Relaxed structures from a DFT study of these cases:
- Zr vacancy in Zr3Al (Pm-3m)
- Zr on Al's site in Zr3Al (Pm-3m)
- Zr on Al's site paired with interstitial Al in Zr3Al (Pm-3m)
- Al on Zr's site in Zr3Al (Pm-3m)
- Al vacancy in Zr3Al (Pm-3m)

They can include metastable forms and reference structures, such as a clean host or a free molecule. Learned potentials proposed many of the starting structures, and made any amorphous part.

A periodic cell (Al28Zr80), relaxed in r2SCAN:
108
Lattice="13.1323 0 0 0 13.1323 0 0 0 13.1323" pbc="T T T"
Al 0 0.002 0
Al 4.36 0.008 0.007
Al 8.772 0.008 0.007
Zr 2.14 2.189 0.046
Zr 10.992 2.189 0.045
Al 0 4.374 0.002
Al 4.36 4.369 0.008
Al 8.772 4.37 0.007
Zr 2.171 6.554 0.002
Zr 6.566 6.562 0.009
Zr 10.961 6.554 0.002
Al 4.372 8.755 0.005
Al 8.76 8.755 0.005
Zr 6.566 10.948 0.009
Zr 2.171 10.955 0.002
Zr 10.961 10.955 0.002
Zr 2.14 0.047 2.188
Zr 10.992 0.047 2.188
Al -0.001 2.188 2.187
Zr 4.411 2.189 2.188
Zr 8.722 2.189 2.187
Zr 2.139 4.33 2.188
Zr 10.993 4.33 2.187
Zr 6.566 4.389 2.188
Zr 0 6.619 2.188
Zr 4.349 6.553 2.188
Zr 8.783 6.554 2.188
Zr 2.187 8.755 2.188
Zr 6.566 8.755 2.187
Zr 10.946 8.755 2.188
Zr 0 10.892 2.188
Zr 4.349 10.957 2.187
Zr 8.783 10.956 2.188
Zr 6.566 13.121 2.188
Zr 2.14 2.189 4.329
Zr 10.993 2.189 4.329
Al -0.001 0.003 4.374
Al 4.36 0.009 4.368
Al 8.772 0.008 4.369
Zr 6.567 2.189 4.388
Al -0.001 4.375 4.374
Al 4.36 4.369 4.368
Al 8.772 4.369 4.368
Zr 2.171 6.555 4.373
Zr 6.566 6.562 4.367
Zr 10.961 6.555 4.373
Al 0 8.755 4.391
Al 4.372 8.755 4.37
Al 8.76 8.755 4.371
Zr 6.566 10.948 4.366
Zr 2.171 10.955 4.373
Zr 10.961 10.955 4.373
Zr 2.171 0.003 6.553
Zr 6.566 0.01 6.561
Zr 10.961 0.004 6.553
Zr 0 2.189 6.618
Zr 4.349 2.189 6.552
Zr 8.783 2.189 6.553
Zr 2.171 4.374 6.553
Zr 6.566 4.368 6.561
Zr 10.961 4.374 6.553
Zr 0 6.584 6.583
Zr 4.38 6.559 6.558
Zr 8.752 6.559 6.558
Zr 2.199 8.755 6.563
Zr 6.566 8.755 6.555
Zr 10.933 8.755 6.562
Zr 0 10.926 6.583
Zr 4.38 10.95 6.558
Zr 8.752 10.95 6.558
Al 4.372 0.006 8.754
Al 8.76 0.006 8.754
Zr 2.187 2.189 8.754
Zr 6.566 2.189 8.754
Zr 10.946 2.189 8.754
Al 0 4.392 8.754
Al 4.372 4.372 8.754
Al 8.76 4.372 8.754
Zr 2.199 6.564 8.754
Zr 6.566 6.556 8.754
Zr 10.933 6.564 8.754
Al 0 8.755 8.754
Al 4.386 8.755 8.754
Al 8.745 8.755 8.754
Zr 2.199 10.946 8.754
Zr 10.933 10.946 8.754
Zr 6.566 10.954 8.754
Al 0 13.118 8.754
Zr 6.566 0.01 10.947
Zr 0 2.189 10.89
Zr 6.566 4.368 10.946
Zr 0 6.584 10.925
Zr 4.38 6.559 10.949
Zr 8.752 6.559 10.949
Zr 2.199 8.755 10.945
Zr 10.933 8.755 10.945
Zr -0.001 10.926 10.925
Zr 4.38 10.95 10.949
Zr 8.752 10.95 10.949
Zr 2.171 0.004 10.954
Zr 10.961 0.004 10.954
Zr 4.349 2.189 10.955
Zr 8.783 2.189 10.955
Zr 2.171 4.374 10.954
Zr 10.962 4.374 10.954
Zr 6.566 8.755 10.953
Zr 6.566 2.189 13.119
Al 0 8.755 13.117

A periodic cell (Al26Zr82), relaxed in r2SCAN:
108
Lattice="13.1323 0 0 0 13.1323 0 0 0 13.1323" pbc="T T T"
Zr -0.001 -0.001 -0.001
Al 4.362 0 -0.001
Al 8.77 0 -0.001
Zr 2.23 2.229 -0.001
Zr 6.566 2.189 0
Zr 10.902 2.229 -0.001
Al -0.001 4.36 -0.001
Al 4.386 4.386 -0.001
Al 8.746 4.386 -0.001
Zr 2.188 6.566 -0.001
Zr 6.566 6.566 -0.001
Zr 10.944 6.565 -0.001
Al 4.385 8.746 -0.001
Al 8.746 8.746 -0.001
Al -0.001 8.769 -0.001
Zr 2.228 10.903 -0.001
Zr 6.566 10.944 -0.001
Zr 10.903 10.903 -0.001
Zr 2.229 0 2.228
Zr 6.566 -0.001 2.188
Zr 10.902 0 2.229
Zr 0 2.23 2.23
Zr 4.392 2.197 2.197
Zr 8.739 2.197 2.197
Zr 2.197 4.393 2.197
Zr 6.566 4.384 2.191
Zr 10.934 4.392 2.197
Zr -0.001 6.566 2.188
Zr 4.383 6.566 2.191
Zr 8.748 6.566 2.191
Zr 2.197 8.74 2.196
Zr 6.566 8.749 2.191
Zr 10.934 8.739 2.197
Zr -0.001 10.902 2.228
Zr 4.392 10.935 2.197
Zr 8.739 10.935 2.197
Al -0.001 0 4.361
Al 4.385 0 4.385
Al 8.746 0 4.385
Zr 2.197 2.198 4.392
Zr 6.565 2.192 4.383
Zr 10.934 2.197 4.392
Al -0.001 4.386 4.385
Al 4.38 4.381 4.38
Al 8.751 4.381 4.38
Zr 2.192 6.566 4.383
Zr 6.566 6.566 4.38
Zr 10.94 6.566 4.383
Al -0.001 8.746 4.385
Al 4.38 8.752 4.38
Al 8.751 8.752 4.38
Zr 2.197 10.935 4.392
Zr 6.566 10.94 4.383
Zr 10.934 10.935 4.391
Zr 2.188 -0.001 6.565
Zr 6.566 0 6.565
Zr 10.943 0 6.565
Zr 0 2.188 6.565
Zr 4.383 2.192 6.565
Zr 8.748 2.192 6.565
Zr 2.192 4.384 6.565
Zr 6.565 4.381 6.565
Zr 10.94 4.384 6.565
Zr -0.001 6.566 6.566
Zr 4.381 6.566 6.566
Zr 8.75 6.566 6.566
Zr 2.192 8.749 6.566
Zr 10.939 8.748 6.565
Zr 6.566 8.751 6.565
Zr -0.001 10.944 6.566
Zr 4.383 10.94 6.565
Zr 8.748 10.94 6.565
Al 4.385 0 8.745
Al 8.746 0 8.745
Zr 2.197 2.197 8.739
Zr 6.566 2.192 8.748
Zr 10.935 2.197 8.739
Al -0.001 4.386 8.745
Zr 2.192 6.566 8.748
Zr 10.939 6.566 8.748
Al -0.001 8.746 8.745
Zr 2.197 10.935 8.739
Zr 6.566 10.94 8.748
Zr 10.934 10.935 8.739
Al -0.001 0 8.77
Al 4.38 4.381 8.751
Al 8.751 4.381 8.751
Zr 6.566 6.566 8.751
Al 4.38 8.752 8.751
Al 8.751 8.752 8.751
Zr 2.229 0 10.902
Zr 6.566 0 10.943
Zr 10.902 -0.001 10.902
Zr -0.001 2.229 10.901
Zr 4.392 2.197 10.934
Zr 8.739 2.198 10.934
Zr 2.197 4.392 10.934
Zr 6.566 4.384 10.94
Zr 10.934 4.392 10.934
Zr -0.001 6.566 10.943
Zr 4.383 6.566 10.939
Zr 8.748 6.566 10.939
Zr 2.197 8.739 10.934
Zr 6.566 8.749 10.939
Zr 10.934 8.74 10.934
Zr 0 10.903 10.902
Zr 4.392 10.935 10.934
Zr 8.739 10.935 10.934
